Relaxed crystal structures

W3Te2Se4 (P3m1), relaxed in r2SCAN+rVV10:
{"group": "P3m1", "cell": {"a": 3.38, "c": 20.369}, "sites": [["W", "1a", 0, 0, 0], ["Se", "1b", "1/3", "2/3", 0.0804], ["Se", "1b", "1/3", "2/3", 0.9195], ["W", "1b", "1/3", "2/3", 0.3404], ["Te", "1c", "2/3", "1/3", 0.2484], ["Se", "1c", "2/3", "1/3", 0.4202], ["W", "1c", "2/3", "1/3", 0.6569], ["Se", "1a", 0, 0, 0.5771], ["Te", "1a", 0, 0, 0.7489]]}

W2TeSe3 (P-3m1), relaxed in r2SCAN+rVV10:
{"group": "P-3m1", "cell": {"a": 3.358, "c": 26.901}, "sites": [["Se", "2d", "2/3", "1/3", 0.0603], ["W", "2d", "1/3", "2/3", 0.1215], ["Se", "2d", "2/3", "1/3", 0.1827], ["Te", "2d", "1/3", "2/3", 0.3093], ["W", "2d", "2/3", "1/3", 0.3794], ["Se", "2d", "1/3", "2/3", 0.4401]]}

W2TeSe3 (Pm), relaxed in r2SCAN+rVV10:
{"group": "Pm", "cell": {"a": 5.997, "b": 3.331, "c": 13.474, "beta": 89.91}, "sites": [["W", "1a", 0.817, 0, 0.4927], ["W", "1b", 0.1749, 0.5, 0.5081], ["Te", "1a", 0.425, 0, 0.3831], ["Te", "1b", 0.5668, 0.5, 0.6177], ["Se", "1a", 0.0767, 0, 0.6404], ["Se", "1b", 0.9152, 0.5, 0.3603], ["W", "1a", 0.0761, 0, 0.0001], ["W", "1b", 0.5762, 0.5, 0.0002], ["Se", "1a", 0.7444, 0, 0.1213], ["Se", "1a", 0.745, 0, 0.879], ["Se", "1b", 0.2446, 0.5, 0.1212], ["Se", "1b", 0.2457, 0.5, 0.8789]]}

W2TeSe3 (Cmce), relaxed in r2SCAN+rVV10:
{"group": "Cmce", "cell": {"a": 6.708, "b": 11.624, "c": 13.586}, "sites": [["W", "8f", 0, 0.164, 0.2505], ["W", "8e", 0.25, 0.418, 0.25], ["Te", "8f", 0, 0.332, 0.1113], ["Se", "8f", 0, 0.3329, 0.3689], ["Se", "16g", 0.2484, 0.0828, 0.1281]]}
